Relaxed structures from a DFT study of Ca on Al's site in Al2O3 (R-3c)

They can include metastable forms, forms that only their symmetry keeps from distorting, and reference structures, such as a clean host or a free molecule. Many lattices were held, and may come from another functional. Learned potentials proposed many of the starting structures, and made any amorphous part.

A supercell with the defect (151 Al, 1 Ca and 228 O atoms, charge -1), relaxed in r2SCAN:
380
Lattice="4.7596 8.2438 12.9963 -4.7596 8.2438 -12.9963 -11.8989 6.8698 8.6642" pbc="T T T"
Al -4.759 8.244 -11.08
Al -7.136 9.633 -10.587
O -5.486 9.505 -9.748
Al -9.522 10.993 -8.902
Al -4.759 8.244 -8.427
O -3.839 6.87 -7.584
O -6.411 8.133 -7.584
O -4.03 9.728 -7.584
O -6.216 10.989 -7.58
Al -7.137 9.616 -6.739
Al -2.38 6.869 -6.258
Al -9.513 10.988 -6.258
Al -4.758 10.991 -6.258
O -3.305 5.498 -5.419
O -5.489 6.76 -5.415
O -7.868 8.354 -5.415
O -3.109 8.354 -5.416
O -5.68 9.615 -5.416
O -7.864 10.877 -5.415
O -3.109 10.877 -5.419
O -10.222 12.466 -5.409
O -5.491 12.475 -5.418
O -12.725 13.674 -5.432
Al -2.383 4.12 -4.572
Al -4.759 8.244 -4.572
Al -11.868 12.34 -4.574
Al -7.138 12.364 -4.573
Al -2.378 12.363 -4.572
Al -4.76 5.498 -4.091
Al -7.14 9.617 -4.092
Al -2.381 9.617 -4.092
Al -14.221 13.746 -4.092
Al -9.515 13.74 -4.09
Al -4.762 13.734 -4.092
O -1.67 2.882 -3.266
O -1.66 5.4 -3.263
O -6.22 8.243 -3.25
O -1.459 8.244 -3.253
O -8.79 9.505 -3.251
O -4.034 9.504 -3.251
O -11.165 11.096 -3.251
O -6.413 11.1 -3.252
O -3.848 12.35 -3.263
O -1.661 13.6 -3.266
O -4.033 6.984 -3.25
O -1.655 11.09 -3.249
O -13.346 12.358 -3.244
O -8.596 12.364 -3.247
O -11.155 13.623 -3.235
O -6.412 13.625 -3.247
O -13.515 15.229 -3.192
Al -7.141 6.87 -2.407
Al -2.38 6.873 -2.408
Al -9.518 10.989 -2.405
Al -4.763 10.99 -2.407
Al -11.879 15.113 -2.391
Al -7.137 15.114 -2.407
Al -2.373 4.13 -1.919
Al -4.761 8.244 -1.926
Al -11.898 12.366 -1.923
Al -7.146 12.363 -1.927
Al -2.39 12.367 -1.919
Al -14.267 16.477 -1.923
O -0.719 4.125 -1.1
O -3.114 5.617 -1.082
O -5.684 6.871 -1.084
O -0.926 6.894 -1.079
O -7.869 8.133 -1.086
O -3.114 8.135 -1.083
O -10.25 9.728 -1.086
O -5.492 9.724 -1.084
O -0.728 9.712 -1.079
O -12.822 10.991 -1.084
O -8.064 10.989 -1.085
O -3.309 10.984 -1.082
O -5.511 12.237 -1.078
O -0.735 12.202 -1.075
O -10.247 12.252 -1.081
O -12.621 13.846 -1.068
O -3.213 13.802 -1.1
O -7.872 13.85 -1.082
O -15.203 15.112 -1.085
O -10.436 15.115 -1.079
O -5.696 15.12 -1.079
O -12.62 16.38 -1.066
O -7.873 16.379 -1.08
O -0.878 1.778 -1.036
O -1.101 14.838 -1.037
Al -4.763 5.501 -0.241
Al -7.141 9.618 -0.241
Al -2.382 9.614 -0.242
Al -14.279 13.738 -0.242
Al -9.519 13.737 -0.24
Al -4.797 13.726 -0.242
Al -0.035 2.794 0.24
Al -7.141 6.871 0.241
Al -2.382 6.871 0.242
Al -9.521 10.989 0.242
Al -4.761 10.988 0.241
Al -0.005 10.971 0.239
Al -11.9 15.115 0.247
Al -7.145 15.119 0.24
Al -2.402 15.06 0.239
O -1.641 16.596 1.048
O -1.672 2.665 1.14
O -4.039 4.243 1.089
O -6.221 5.5 1.084
O -1.461 5.511 1.097
O -4.033 6.762 1.083
O -6.409 8.355 1.08
O -1.653 8.354 1.087
O -8.593 9.617 1.073
O -3.84 9.615 1.084
O -11.174 10.884 1.074
O -6.411 10.879 1.084
O -1.655 10.87 1.089
O -13.552 12.477 1.082
O -8.79 12.476 1.082
O -4.044 12.467 1.098
O -10.976 13.741 1.084
O -6.227 13.739 1.083
O -1.473 13.708 1.141
O -13.553 15.002 1.083
O -8.791 15.003 1.084
O -4.041 14.997 1.09
O -11.168 16.597 1.087
O -6.412 16.6 1.086
O -13.359 17.86 1.082
O -8.598 17.862 1.083
Al -2.39 4.14 1.941
Al -9.521 8.244 1.924
Al -4.762 8.244 1.926
Al -0.001 8.243 1.929
Al -2.391 12.349 1.941
Al -11.899 12.362 1.925
Al -7.141 12.363 1.927
Al -14.279 16.488 1.925
Al -9.519 16.488 1.928
Al -4.759 16.487 1.925
Al -4.765 5.499 2.407
Al -0.001 5.496 2.409
Al -11.899 9.61 2.414
Al -7.14 9.618 2.405
Al -2.38 9.613 2.407
Al -9.52 13.74 2.407
Al -4.759 13.738 2.409
Al -0.015 13.734 2.409
Al -11.898 17.861 2.407
Al -7.139 17.862 2.407
O -5.68 4.12 3.248
O -7.867 5.383 3.246
O -5.487 6.984 3.247
O -8.053 8.249 3.243
O -10.228 9.532 3.209
O -5.487 9.509 3.247
O -12.628 11.106 3.245
O -7.864 11.107 3.247
O -10.44 12.371 3.246
O -12.627 13.631 3.245
O -7.868 13.63 3.248
O -0.729 15.227 3.248
O -12.82 16.485 3.246
O -8.059 16.486 3.248
O -3.296 16.49 3.243
O -10.245 17.745 3.248
O -12.628 19.336 3.243
O -7.863 19.343 3.247
O -3.116 2.863 3.266
O -0.921 4.13 3.264
O -3.113 5.388 3.254
O -0.728 6.983 3.251
O -3.3 8.243 3.251
O -0.73 9.505 3.25
O -3.11 11.098 3.254
O -5.682 12.367 3.253
O -0.922 12.357 3.267
O -3.117 13.625 3.265
O -10.247 15.224 3.251
O -5.489 15.225 3.252
O -5.488 17.749 3.251
Al 0.002 2.749 4.09
Al -7.14 6.874 4.093
Al -2.378 6.871 4.093
Al -9.52 10.995 4.087
Al -4.761 10.991 4.093
Al 0.002 10.988 4.095
Al -11.9 15.114 4.09
Al -7.141 15.114 4.091
Al -2.38 15.114 4.089
Al -9.516 19.235 4.087
Al -2.38 4.121 4.579
Al -4.757 8.244 4.574
Al 0.002 8.243 4.575
Al -9.524 8.253 4.561
Al -11.903 12.37 4.572
Al -7.139 12.365 4.573
Al -2.378 12.365 4.58
Al -9.52 16.487 4.574
Al -4.76 16.488 4.573
Al -11.889 20.608 4.561
O -11.167 8.232 5.315
O -4.028 4.01 5.419
O 0.731 4.008 5.414
O -6.392 5.607 5.402
O -1.651 5.608 5.416
O -8.568 6.876 5.398
O -3.833 6.87 5.416
O 0.92 6.865 5.407
O -6.397 8.136 5.415
O -1.65 8.134 5.414
O -8.78 9.737 5.409
O -4.027 9.731 5.414
O 0.727 9.734 5.406
O -10.971 11.012 5.41
O -6.214 10.994 5.415
O -1.46 10.991 5.42
O -8.785 12.26 5.413
O -4.03 12.255 5.418
O 0.729 12.257 5.414
O -11.17 13.853 5.415
O -6.409 13.852 5.415
O -1.651 13.854 5.417
O -8.597 15.113 5.415
O -3.838 15.116 5.416
O -11.171 16.374 5.414
O -6.41 16.376 5.415
O -8.788 17.966 5.413
O -4.03 17.97 5.418
O -10.976 19.223 5.41
O -6.213 19.234 5.416
O -8.774 20.482 5.41
Al -11.912 9.638 6.237
Al -4.756 5.495 6.258
Al 0.003 5.498 6.257
Al -7.133 9.616 6.256
Al -2.379 9.617 6.259
Al -9.518 13.737 6.257
Al -4.76 13.741 6.257
Al 0.002 13.739 6.258
Al -11.904 17.858 6.256
Al -7.141 17.862 6.258
Al -7.135 6.86 6.745
Al -2.379 6.869 6.739
Al 2.387 6.874 6.746
Al -9.521 10.987 6.736
Al -4.755 10.995 6.739
Al -0.001 10.991 6.739
Al -11.897 15.115 6.736
Al -7.138 15.113 6.738
Al -2.379 15.113 6.738
Al -9.521 19.239 6.736
O 1.619 8.36 7.542
O -3.296 5.496 7.583
O 1.455 5.495 7.577
O -9.92 6.741 7.628
O -5.477 6.758 7.582
O -0.733 6.756 7.579
O -7.819 8.376 7.589
O -3.107 8.355 7.58
O -10.44 9.613 7.576
O -5.663 9.628 7.585
O -0.926 9.619 7.581
O -7.864 10.886 7.581
O -3.107 10.883 7.583
O 1.642 10.885 7.576
O -10.234 12.486 7.584
O -5.488 12.479 7.582
O -0.731 12.478 7.579
O -8.055 13.743 7.582
O -3.302 13.74 7.581
O -10.245 15.003 7.58
O -5.487 15.003 7.58
O -7.866 16.592 7.583
O -10.436 17.856 7.581
O -5.678 17.858 7.581
O -7.865 19.107 7.584
O -10.251 20.722 7.577
Al -4.754 8.244 8.423
Al -0.002 8.241 8.419
Al -9.465 8.268 8.436
Al -11.891 12.404 8.422
Al -7.139 12.367 8.422
Al -2.378 12.366 8.424
Al -9.518 16.487 8.422
Al -4.759 16.487 8.424
Al -11.904 20.551 8.436
Al -7.119 9.624 8.903
Al -2.378 9.619 8.906
Al 2.374 9.609 8.893
Al -9.512 13.741 8.904
Al -4.76 13.74 8.905
Al -7.141 17.854 8.904
O 3.214 8.196 9.647
O -4.026 6.981 9.748
O 0.707 6.976 9.742
O -10.985 8.236 9.712
O -1.464 8.245 9.746
O -8.779 9.511 9.748
O -4.026 9.508 9.748
O 0.718 9.511 9.743
O -6.405 11.106 9.748
O -1.653 11.107 9.747
O -8.595 12.366 9.748
O -3.839 12.367 9.747
O 0.912 12.376 9.748
O -11.167 13.636 9.746
O -6.41 13.629 9.747
O -1.654 13.632 9.744
O -8.788 15.224 9.747
O -4.031 15.225 9.745
O -10.977 16.483 9.75
O -6.217 16.485 9.746
O -8.79 17.747 9.748
O -11.172 19.334 9.748
O -11.173 21.882 9.713
O -6.206 8.247 9.753
O -11.169 11.115 9.753
Al 2.369 6.848 10.569
Al -9.519 10.992 10.59
Al -4.757 10.992 10.592
Al -0.002 10.998 10.588
Al -7.139 15.113 10.592
Al -9.519 19.235 10.59
Al -4.756 8.247 11.071
Al 0.005 8.243 11.068
Al -7.139 12.366 11.072
Al -2.385 12.369 11.071
Al -9.518 16.487 11.072
Al -4.76 16.487 11.072
O 1.654 8.135 11.909
O -10.248 9.723 11.906
O -5.487 9.73 11.913
O -0.736 9.728 11.913
O -8.061 10.991 11.911
O -3.303 10.992 11.912
O 1.415 11.024 11.921
O -10.247 12.253 11.912
O -5.488 12.255 11.912
O -0.748 12.265 11.918
O -7.869 13.85 11.91
O -3.112 13.854 11.909
O -10.441 15.113 11.912
O -5.681 15.113 11.91
O -7.868 16.376 11.91
O -10.248 17.973 11.911
O -10.253 20.501 11.906
Al -7.137 9.62 12.759
Al -2.381 9.619 12.754
Al 2.331 9.652 12.768
Al -9.519 13.738 12.759
Al -4.759 13.741 12.759
Al -7.141 17.861 12.759
Al -9.517 10.992 13.237
Al -4.761 10.994 13.238
Al -0.016 11.007 13.235
Al -7.14 15.114 13.24
Al -9.519 19.234 13.237
O 0.912 9.626 14.081
O -6.414 10.876 14.07
O -1.655 10.882 14.08
O -8.79 12.474 14.073
O -4.027 12.478 14.07
O -6.215 13.739 14.069
O -8.793 15 14.069
O -4.028 15.004 14.073
O -6.411 16.602 14.069
O -8.6 17.863 14.074
Al -7.138 12.368 14.921
Al -2.386 12.369 14.923
Al -9.518 16.485 14.92
Al -4.767 13.744 15.41
O -5.669 12.335 16.206
O -7.86 13.618 16.227
O -5.484 15.237 16.227
O -8.074 16.485 16.227
Al -7.139 15.113 17.151
Al -2.374 12.367 17.569
O -6.326 13.799 18.312
Al -4.735 13.741 19.234
Ca -7.139 15.114 20.001
